Relaxed structures: AlAs0.4375Sb0.5625/In0.75Al0.25As on AlAs0.4375Sb0.5625(001)

Each layer is strained to the substrate's lattice, and an alloy is one quasirandom cell.

Bulk In0.75Al0.25As, strained in its (001) plane (4 Al, 16 As and 12 In atoms), relaxed in r2SCAN+rVV10:
32
Lattice="8.4089 0 0 0 8.4089 0 0 0 12.018" pbc="T T T"
In 4.22 0.022 0.722
In 8.393 0.024 0.716
Al 4.222 4.185 0.729
In 8.394 4.183 0.72
As 2.213 4.192 2.162
As 6.197 4.203 2.188
As 2.111 0.007 2.253
As 6.298 0 2.279
In 2.164 2.123 3.778
In 6.246 2.124 3.784
In 2.166 6.283 3.784
In 6.25 6.283 3.788
As 0.001 2.112 5.231
As 8.403 6.297 5.258
As 4.205 2.103 5.44
As 4.22 6.305 5.465
Al 4.221 0.016 6.796
In 8.385 0.016 6.791
Al 4.222 4.188 6.79
In 8.385 4.189 6.788
As 2.208 0.001 8.2
As 2.2 4.204 8.172
As 6.192 0.1 8.289
As 6.203 4.105 8.263
In 2.151 2.118 9.742
Al 6.254 2.12 9.738
In 2.158 6.29 9.737
In 6.254 6.292 9.734
As 8.308 2.105 11.121
As 0.002 6.308 11.211
As 4.306 2.204 11.264
As 4.207 6.206 11.356

A superlattice of the two layers (29 Al, 33 As, 19 In and 15 Sb atoms), relaxed in r2SCAN:
96
Lattice="8.4089 0 0 0 8.4089 0 0 0 35.8326" pbc="T T T"
Al -0.001 4.213 0.675
Al 4.206 4.18 0.72
Al 0.084 8.408 0.731
Al 4.112 0.024 0.797
As 2.074 0.029 2.204
Sb 2.084 4.191 2.241
Sb 6.328 0.017 2.262
Sb 6.327 4.183 2.279
Al 2.09 6.427 3.631
Al 2.018 1.999 3.715
Al 6.307 6.311 3.814
Al 6.424 2.091 3.886
As 0.08 2.08 5.249
Sb 4.158 2.084 5.274
Sb 0.063 6.318 5.294
Sb 4.132 6.324 5.289
Al 0.111 0.12 6.742
Al 0.126 4.076 6.72
Al 4.065 4.196 6.844
Al 4.08 0.007 6.87
Sb 6.341 0.037 8.23
Sb 6.34 4.168 8.235
As 2.052 0.035 8.258
As 2.051 4.165 8.261
Al 1.996 6.309 9.558
Al 2.082 2.096 9.659
Al 6.443 6.324 9.748
Al 6.31 2.084 9.85
As 0.054 2.078 11.101
As 4.138 2.073 11.077
As 0.078 6.337 11.109
Sb 4.16 6.322 11.099
Al 0.041 4.201 12.388
Al 0.113 0.013 12.509
Al 4.17 4.07 12.497
Al 4.075 0.122 12.585
Sb 6.319 0.045 13.999
As 2.073 0.058 14.035
Sb 2.064 4.171 14.039
Sb 6.348 4.152 13.967
Al 2.117 6.42 15.419
Al 6.28 6.291 15.486
Al 1.99 2.013 15.566
Al 6.436 2.108 15.636
As 0.029 2.074 17.044
Sb 4.191 2.173 17.042
Sb 4.176 6.231 17.043
Sb 0.014 6.329 16.975
In 4.21 0.001 18.72
In 0.001 0.056 18.714
In 0.032 4.142 18.663
Al 4.178 4.197 18.715
As 6.211 4.194 20.101
As 6.303 0.009 20.247
As 2.205 4.203 20.168
As 2.114 8.406 20.256
In 6.242 2.138 21.737
In 6.267 6.271 21.722
In 2.171 2.119 21.757
In 2.154 6.286 21.781
As 8.404 2.118 23.183
As 8.39 6.294 23.229
As 4.214 2.107 23.397
As 4.24 6.303 23.406
Al 4.228 0.013 24.733
In 8.38 0.022 24.738
Al 4.227 4.193 24.73
In 8.383 4.185 24.745
As 2.214 0 26.129
As 2.208 4.205 26.103
As 6.187 0.102 26.224
As 6.196 4.104 26.199
In 2.163 2.12 27.665
Al 6.249 2.121 27.658
In 2.17 6.289 27.662
In 6.248 6.293 27.654
As 8.307 2.111 29.015
As 0.001 6.303 29.104
As 4.314 2.209 29.188
As 4.213 6.205 29.287
In 8.39 0.024 30.602
In 8.376 4.186 30.627
In 4.223 0.028 30.654
Al 4.234 4.183 30.672
As 2.192 4.184 32.048
As 2.089 0.015 32.14
As 6.213 4.206 32.138
As 6.32 8.407 32.181
In 2.131 6.28 33.637
In 2.112 2.126 33.661
In 6.296 2.099 33.702
In 6.28 6.31 33.715
As 0.016 2.102 35.23
As 0.027 6.314 35.212
As 4.186 2.083 35.256
As 4.178 6.323 35.291
